Relaxed surfaces of HfGeO4 (I41/amd)

Miller indices refer to the conventional cell with roughly a = 6.7 Å, c = 6.2 Å. A slab's termination, or an adsorbate's site, needn't be the most stable one. Unless it was free, the lattice is the bulk crystal's, which may come from another functional.

A (100) slab (8 Ge, 8 Hf and 32 O atoms), relaxed in r2SCAN:
48
Lattice="6.2583 0 0 0 6.6709 0 0 0 27.5099" pbc="T T F"
O 0.643 1.668 7.543
O 5.615 5.003 7.543
O 4.234 0.45 8.631
Ge 5.529 1.668 8.602
O 4.234 2.886 8.631
O 2.025 3.785 8.631
Ge 0.729 5.003 8.602
O 2.025 6.221 8.631
Hf 2.3 1.668 8.82
Hf 3.958 5.003 8.82
O 0.369 1.668 10.018
O 5.889 5.003 10.018
O 2.671 1.668 10.845
O 3.587 5.003 10.845
O 5.112 0.412 12.09
Hf 0.758 1.668 12.079
Ge 3.908 1.668 12.093
O 5.112 2.924 12.09
O 1.147 3.747 12.09
Ge 2.351 5.003 12.093
Hf 5.5 5.003 12.079
O 1.147 6.259 12.09
O 2.703 1.668 13.342
O 3.555 5.003 13.342
O 0.426 1.668 14.168
O 5.832 5.003 14.168
O 4.276 0.412 15.42
Hf 2.371 1.668 15.431
Ge 5.48 1.668 15.417
O 4.276 2.924 15.42
O 1.983 3.747 15.42
Ge 0.778 5.003 15.417
Hf 3.887 5.003 15.431
O 1.983 6.259 15.42
O 0.458 1.668 16.665
O 5.8 5.003 16.665
O 2.76 1.668 17.492
O 3.498 5.003 17.492
Hf 0.829 1.668 18.689
Hf 5.429 5.003 18.689
O 5.154 0.45 18.879
Ge 3.858 1.668 18.908
O 5.154 2.886 18.879
O 1.104 3.785 18.879
Ge 2.4 5.003 18.908
O 1.104 6.221 18.879
O 2.486 1.668 19.967
O 3.772 5.003 19.967

A (310) slab (10 Ge, 10 Hf and 40 O atoms), relaxed in r2SCAN:
60
Lattice="6.2583 0 0 -3.1291 10.5477 0 0 0 26.868" pbc="T T F"
O 2.418 9.865 7.547
O 2.252 0.358 8.042
Ge -2.359 10.041 8.508
O 3.713 6.363 8.589
Hf 0.76 9.894 8.784
O -1.238 8.721 9.027
O 1.066 7.905 9.182
Ge 2.366 6.743 9.599
O 2.446 3.266 9.695
Hf -0.898 6.83 9.805
O 2.809 10.461 9.886
O 1.062 5.632 10.03
O -1.134 4.772 10.311
O 3.564 0.097 10.663
Ge 3.825 3.628 10.682
Hf 0.795 3.716 10.898
O 3.45 7.198 10.942
O 5.115 2.465 11.062
O 1.118 1.718 11.543
O -0.482 7.497 11.709
Hf 5.5 0.529 11.829
Ge 2.344 0.52 11.863
O 2.761 4.114 12.021
O -1.985 9.866 12.259
O 1.957 9.088 12.47
O 0.449 4.376 12.799
Ge 0.765 7.891 12.875
Hf 3.851 7.905 12.889
O 3.571 0.935 13.022
O 1.966 6.709 13.297
O 4.293 5.949 13.571
O 5.817 1.174 13.846
Ge -0.765 4.766 13.993
Hf 2.408 4.752 13.979
O -0.449 8.281 14.069
O 4.301 3.569 14.398
O 1.985 2.791 14.609
O 3.498 8.543 14.847
Ge 0.785 1.589 15.005
Hf 3.888 1.58 15.039
O 0.482 5.16 15.159
O 2.011 0.392 15.325
O 1.143 10.192 15.806
O 2.808 5.459 15.926
Hf -0.795 8.942 15.97
O -0.435 2.013 16.205
Ge 2.433 9.029 16.186
O 1.134 7.886 16.557
O -1.062 7.025 16.838
O 3.449 2.196 16.982
Hf 0.898 5.827 17.063
O -2.446 9.391 17.173
Ge 3.892 5.914 17.269
O -1.066 4.752 17.686
O 1.238 3.937 17.841
Hf -0.76 2.763 18.084
O 2.545 6.294 18.279
Ge 2.359 2.616 18.36
O 0.877 1.752 18.826
O 3.84 2.792 19.321
